Relaxed structures from a DFT study of SiHCl adsorbed on Mo/Si-terminated tetragonal MoSi2(110)

They can include metastable forms and reference structures, such as a clean host or a free molecule. Learned potentials proposed many of the starting structures, and made any amorphous part.

A slab (ClHMo28Si57), relaxed in rev-vdW-DF2 with the first 42 atoms held:
87
Lattice="12.0174 0 0 -6.0044 10.4182 0 0 0 22.5" pbc="T T F"
Si 10.746 0.245 6
Mo 8.155 0.744 6
Si 5.564 1.243 6
Si 3.021 1.733 6
Mo 0.43 2.232 6
Si 9.857 2.732 6
Si 7.314 3.222 6
Mo 4.723 3.721 6
Si 2.132 4.22 6
Si -0.411 4.71 6
Mo -3.002 5.209 6
Si 6.424 5.708 6
Si 3.881 6.198 6
Mo 1.29 6.697 6
Si -1.301 7.197 6
Si -3.844 7.686 6
Mo 5.583 8.186 6
Si 2.992 8.685 6
Si 0.449 9.175 6
Mo -2.142 9.674 6
Si -4.733 10.173 6
Mo 0 0 8.274
Si 9.426 0.499 8.274
Si 6.884 0.989 8.274
Mo 4.293 1.488 8.274
Si 1.702 1.988 8.274
Si -0.841 2.477 8.274
Mo 8.585 2.977 8.274
Si 5.994 3.476 8.274
Si 3.451 3.966 8.274
Mo 0.86 4.465 8.274
Si -1.731 4.964 8.274
Si 7.744 5.454 8.274
Mo 5.153 5.953 8.274
Si 2.562 6.452 8.274
Si 0.019 6.942 8.274
Mo -2.572 7.441 8.274
Si 6.854 7.941 8.274
Si 4.312 8.431 8.274
Mo 1.721 8.93 8.274
Si -0.871 9.429 8.274
Si -3.413 9.919 8.274
Mo 8.155 0.755 10.499
Mo 0.428 2.226 10.5
Mo 4.732 3.73 10.521
Mo 9.018 5.202 10.51
Si 3.906 6.193 10.547
Si -1.319 7.201 10.543
Si -3.858 7.691 10.55
Mo 5.582 8.176 10.521
Mo -2.148 9.676 10.51
Si 10.739 0.248 10.557
Si 5.566 1.238 10.557
Si 3.016 1.735 10.558
Si 9.863 2.731 10.562
Si 7.315 3.217 10.562
Si 2.124 4.211 10.59
Si -0.41 4.703 10.601
Si 6.444 5.703 10.569
Mo 1.29 6.698 10.601
Si 2.988 8.695 10.593
Si 0.452 9.181 10.6
Si -4.733 10.178 10.56
Mo -0.005 0.018 12.7
Mo 4.292 1.493 12.702
Mo 8.582 2.954 12.709
Mo -2.622 7.451 12.695
Si 9.4 0.485 12.801
Si 6.899 0.962 12.805
Si 1.679 2.005 12.806
Si -0.815 2.497 12.801
Si 5.981 3.431 12.8
Si 3.483 3.921 12.818
Mo 0.866 4.466 12.782
Si 7.795 5.439 12.806
Mo 5.192 5.943 12.806
Si 2.718 6.407 12.795
Si -0.169 6.968 12.84
Si 6.826 7.988 12.818
Si 4.354 8.466 12.829
Mo 1.727 8.93 12.784
Si -0.923 9.44 12.834
Si -3.404 9.924 12.818
Si -1.784 4.96 12.86
Si 1.31 6.748 14.535
Cl 4.999 5.953 15.213
H 1.255 6.692 16.029

A slab (ClHMo28Si57), relaxed in rev-vdW-DF2 with the first 42 atoms held:
87
Lattice="12.0174 0 0 -6.0044 10.4182 0 0 0 22.5" pbc="T T F"
Si 10.746 0.245 6
Mo 8.155 0.744 6
Si 5.564 1.243 6
Si 3.021 1.733 6
Mo 0.43 2.232 6
Si 9.857 2.732 6
Si 7.314 3.222 6
Mo 4.723 3.721 6
Si 2.132 4.22 6
Si -0.411 4.71 6
Mo -3.002 5.209 6
Si 6.424 5.708 6
Si 3.881 6.198 6
Mo 1.29 6.697 6
Si -1.301 7.197 6
Si -3.844 7.686 6
Mo 5.583 8.186 6
Si 2.992 8.685 6
Si 0.449 9.175 6
Mo -2.142 9.674 6
Si -4.733 10.173 6
Mo 0 0 8.274
Si 9.426 0.499 8.274
Si 6.884 0.989 8.274
Mo 4.293 1.488 8.274
Si 1.702 1.988 8.274
Si -0.841 2.477 8.274
Mo 8.585 2.977 8.274
Si 5.994 3.476 8.274
Si 3.451 3.966 8.274
Mo 0.86 4.465 8.274
Si -1.731 4.964 8.274
Si 7.744 5.454 8.274
Mo 5.153 5.953 8.274
Si 2.562 6.452 8.274
Si 0.019 6.942 8.274
Mo -2.572 7.441 8.274
Si 6.854 7.941 8.274
Si 4.312 8.431 8.274
Mo 1.721 8.93 8.274
Si -0.871 9.429 8.274
Si -3.413 9.919 8.274
Mo 8.149 0.741 10.509
Si 3.038 1.723 10.544
Si 9.836 2.732 10.545
Mo 4.72 3.724 10.508
Mo -3.005 5.215 10.507
Mo 1.291 6.706 10.5
Mo 5.582 8.188 10.516
Mo -2.135 9.669 10.507
Si 10.727 0.238 10.588
Si 5.579 1.24 10.553
Mo 0.426 2.218 10.618
Si 7.298 3.229 10.553
Si 2.132 4.229 10.591
Si -0.41 4.719 10.59
Si 6.423 5.711 10.559
Si 3.874 6.2 10.557
Si -1.299 7.194 10.56
Si -3.85 7.689 10.572
Si 2.997 8.682 10.574
Si 0.449 9.171 10.564
Si -4.72 10.159 10.586
Mo 4.335 1.476 12.695
Mo 8.542 2.997 12.697
Mo 5.149 5.961 12.702
Mo -2.571 7.443 12.715
Mo 1.714 8.913 12.716
Si 9.361 0.504 12.843
Si 6.915 0.985 12.828
Si 1.896 2.031 12.831
Si -1.008 2.588 12.834
Si 5.965 3.482 12.817
Si 3.514 3.982 12.85
Mo 0.864 4.489 12.759
Si -1.787 4.999 12.839
Si 7.747 5.469 12.801
Si 2.538 6.451 12.795
Si 0.038 6.927 12.796
Si 6.819 7.945 12.835
Si 4.347 8.423 12.838
Si -0.885 9.425 12.812
Si -3.354 9.907 12.835
Mo 6.005 10.381 12.797
Si 0.363 1.887 14.504
H 0.015 0.138 14.627
Cl 0.406 2.131 16.559

A slab (ClHMo28Si57), relaxed in rev-vdW-DF2 with the first 42 atoms held:
87
Lattice="12.0174 0 0 -6.0044 10.4182 0 0 0 22.5" pbc="T T F"
Si 10.746 0.245 6
Mo 8.155 0.744 6
Si 5.564 1.243 6
Si 3.021 1.733 6
Mo 0.43 2.232 6
Si 9.857 2.732 6
Si 7.314 3.222 6
Mo 4.723 3.721 6
Si 2.132 4.22 6
Si -0.411 4.71 6
Mo -3.002 5.209 6
Si 6.424 5.708 6
Si 3.881 6.198 6
Mo 1.29 6.697 6
Si -1.301 7.197 6
Si -3.844 7.686 6
Mo 5.583 8.186 6
Si 2.992 8.685 6
Si 0.449 9.175 6
Mo -2.142 9.674 6
Si -4.733 10.173 6
Mo 0 0 8.274
Si 9.426 0.499 8.274
Si 6.884 0.989 8.274
Mo 4.293 1.488 8.274
Si 1.702 1.988 8.274
Si -0.841 2.477 8.274
Mo 8.585 2.977 8.274
Si 5.994 3.476 8.274
Si 3.451 3.966 8.274
Mo 0.86 4.465 8.274
Si -1.731 4.964 8.274
Si 7.744 5.454 8.274
Mo 5.153 5.953 8.274
Si 2.562 6.452 8.274
Si 0.019 6.942 8.274
Mo -2.572 7.441 8.274
Si 6.854 7.941 8.274
Si 4.312 8.431 8.274
Mo 1.721 8.93 8.274
Si -0.871 9.429 8.274
Si -3.413 9.919 8.274
Mo 8.153 0.738 10.529
Mo 0.43 2.234 10.513
Mo 4.724 3.721 10.515
Mo -3.002 5.207 10.514
Mo 5.589 8.188 10.51
Mo -2.147 9.677 10.51
Si 10.746 0.247 10.573
Si 5.562 1.246 10.573
Si 3.019 1.735 10.569
Si 9.856 2.73 10.567
Si 7.313 3.22 10.57
Si 2.134 4.218 10.575
Si -0.413 4.708 10.571
Si 6.43 5.706 10.567
Si 3.889 6.201 10.567
Mo 1.297 6.708 10.556
Si -1.311 7.201 10.553
Si -3.849 7.687 10.566
Si 3.006 8.687 10.569
Si 0.434 9.181 10.563
Si -4.732 10.177 10.566
Mo 0.006 0.004 12.72
Mo 4.292 1.489 12.724
Mo 8.584 2.969 12.721
Mo 0.851 4.462 12.73
Mo 5.163 5.957 12.715
Mo -2.58 7.444 12.716
Si 6.906 0.974 12.847
Si 1.674 1.998 12.822
Si -0.82 2.467 12.817
Si 5.978 3.48 12.819
Si 3.494 3.95 12.831
Si -1.767 4.955 12.829
Si 7.77 5.453 12.825
Si 2.563 6.383 12.849
Si -0.033 6.93 12.774
Si 6.833 7.947 12.823
Si 4.357 8.431 12.823
Mo 1.716 8.926 12.754
Si -0.907 9.434 12.837
Si -3.39 9.916 12.817
Si 9.397 0.491 12.851
Si 1.714 7.716 14.879
H 0.642 7.071 15.713
Cl 3.403 7.39 16.122

A slab (ClHMo28Si57), relaxed in rev-vdW-DF2 with the first 42 atoms held:
87
Lattice="12.0174 0 0 -6.0044 10.4182 0 0 0 22.5" pbc="T T F"
Si 10.746 0.245 6
Mo 8.155 0.744 6
Si 5.564 1.243 6
Si 3.021 1.733 6
Mo 0.43 2.232 6
Si 9.857 2.732 6
Si 7.314 3.222 6
Mo 4.723 3.721 6
Si 2.132 4.22 6
Si -0.411 4.71 6
Mo -3.002 5.209 6
Si 6.424 5.708 6
Si 3.881 6.198 6
Mo 1.29 6.697 6
Si -1.301 7.197 6
Si -3.844 7.686 6
Mo 5.583 8.186 6
Si 2.992 8.685 6
Si 0.449 9.175 6
Mo -2.142 9.674 6
Si -4.733 10.173 6
Mo 0 0 8.274
Si 9.426 0.499 8.274
Si 6.884 0.989 8.274
Mo 4.293 1.488 8.274
Si 1.702 1.988 8.274
Si -0.841 2.477 8.274
Mo 8.585 2.977 8.274
Si 5.994 3.476 8.274
Si 3.451 3.966 8.274
Mo 0.86 4.465 8.274
Si -1.731 4.964 8.274
Si 7.744 5.454 8.274
Mo 5.153 5.953 8.274
Si 2.562 6.452 8.274
Si 0.019 6.942 8.274
Mo -2.572 7.441 8.274
Si 6.854 7.941 8.274
Si 4.312 8.431 8.274
Mo 1.721 8.93 8.274
Si -0.871 9.429 8.274
Si -3.413 9.919 8.274
Mo 8.157 0.744 10.508
Mo 4.725 3.724 10.51
Mo 9.011 5.214 10.51
Mo 1.29 6.699 10.508
Mo 5.58 8.169 10.494
Mo -2.14 9.669 10.509
Si 10.743 0.235 10.583
Si 5.575 1.238 10.555
Si 3.034 1.733 10.558
Mo 0.434 2.253 10.631
Si 9.844 2.739 10.559
Si 7.301 3.225 10.556
Si 2.142 4.228 10.594
Si -0.417 4.723 10.592
Si 6.424 5.71 10.563
Si 3.877 6.198 10.563
Si -1.299 7.196 10.564
Si -3.846 7.688 10.56
Si 2.997 8.686 10.555
Si 0.449 9.176 10.558
Si -4.735 10.162 10.582
Mo 4.332 1.473 12.702
Mo 8.545 2.99 12.704
Mo 5.153 5.966 12.714
Mo -2.571 7.442 12.716
Mo 1.721 8.919 12.703
Mo 6.004 10.375 12.732
Si 9.378 0.489 12.84
Si 6.912 0.984 12.817
Si 5.962 3.479 12.824
Si 3.511 3.953 12.833
Mo 0.868 4.512 12.793
Si -1.788 4.97 12.825
Si 7.759 5.459 12.806
Si 2.537 6.473 12.796
Si 0.045 6.956 12.796
Si 6.835 7.949 12.789
Si 4.333 8.429 12.79
Si -0.882 9.423 12.805
Si -3.373 9.897 12.832
Si 1.834 1.896 12.892
Si -1 2.438 12.89
Si 0.459 2.399 14.64
Cl 0.875 4.541 15.403
H 0.344 1.821 16.014

A slab (ClHMo28Si57), relaxed in rev-vdW-DF2 with the first 42 atoms held:
87
Lattice="12.0174 0 0 -6.0044 10.4182 0 0 0 22.5" pbc="T T F"
Si 10.746 0.245 6
Mo 8.155 0.744 6
Si 5.564 1.243 6
Si 3.021 1.733 6
Mo 0.43 2.232 6
Si 9.857 2.732 6
Si 7.314 3.222 6
Mo 4.723 3.721 6
Si 2.132 4.22 6
Si -0.411 4.71 6
Mo -3.002 5.209 6
Si 6.424 5.708 6
Si 3.881 6.198 6
Mo 1.29 6.697 6
Si -1.301 7.197 6
Si -3.844 7.686 6
Mo 5.583 8.186 6
Si 2.992 8.685 6
Si 0.449 9.175 6
Mo -2.142 9.674 6
Si -4.733 10.173 6
Mo 0 0 8.274
Si 9.426 0.499 8.274
Si 6.884 0.989 8.274
Mo 4.293 1.488 8.274
Si 1.702 1.988 8.274
Si -0.841 2.477 8.274
Mo 8.585 2.977 8.274
Si 5.994 3.476 8.274
Si 3.451 3.966 8.274
Mo 0.86 4.465 8.274
Si -1.731 4.964 8.274
Si 7.744 5.454 8.274
Mo 5.153 5.953 8.274
Si 2.562 6.452 8.274
Si 0.019 6.942 8.274
Mo -2.572 7.441 8.274
Si 6.854 7.941 8.274
Si 4.312 8.431 8.274
Mo 1.721 8.93 8.274
Si -0.871 9.429 8.274
Si -3.413 9.919 8.274
Mo 8.155 0.746 10.513
Mo 0.432 2.233 10.515
Mo 4.723 3.719 10.514
Mo 1.297 6.699 10.51
Mo 5.577 8.189 10.51
Mo -2.144 9.667 10.53
Si 10.745 0.247 10.569
Si 5.563 1.242 10.567
Si 3.021 1.732 10.57
Si 9.859 2.73 10.575
Si 7.311 3.22 10.571
Si 2.137 4.218 10.567
Si -0.403 4.713 10.566
Mo -2.996 5.221 10.555
Si 6.413 5.713 10.553
Si 3.877 6.199 10.566
Si -1.286 7.199 10.567
Si -3.859 7.692 10.563
Si 2.993 8.689 10.566
Si 0.45 9.178 10.574
Si -4.735 10.176 10.573
Mo 0 0.001 12.725
Mo 4.291 1.481 12.721
Mo 8.576 2.975 12.729
Mo 0.869 4.469 12.716
Mo 5.145 5.956 12.716
Mo 1.727 8.934 12.72
Si 9.399 0.51 12.823
Si 6.905 0.979 12.818
Si 1.685 1.992 12.819
Si -0.8 2.462 12.832
Si 5.958 3.466 12.83
Si 3.477 3.965 12.826
Si -1.73 4.898 12.845
Si 7.692 5.44 12.774
Si 2.54 6.459 12.823
Si 0.064 6.944 12.822
Mo -2.576 7.436 12.753
Si 6.819 7.946 12.838
Si 4.335 8.428 12.818
Si -3.39 9.904 12.848
Si -0.9 9.422 12.852
Si -2.586 6.24 14.881
H 8.355 5.604 15.715
Cl -0.899 5.882 16.119
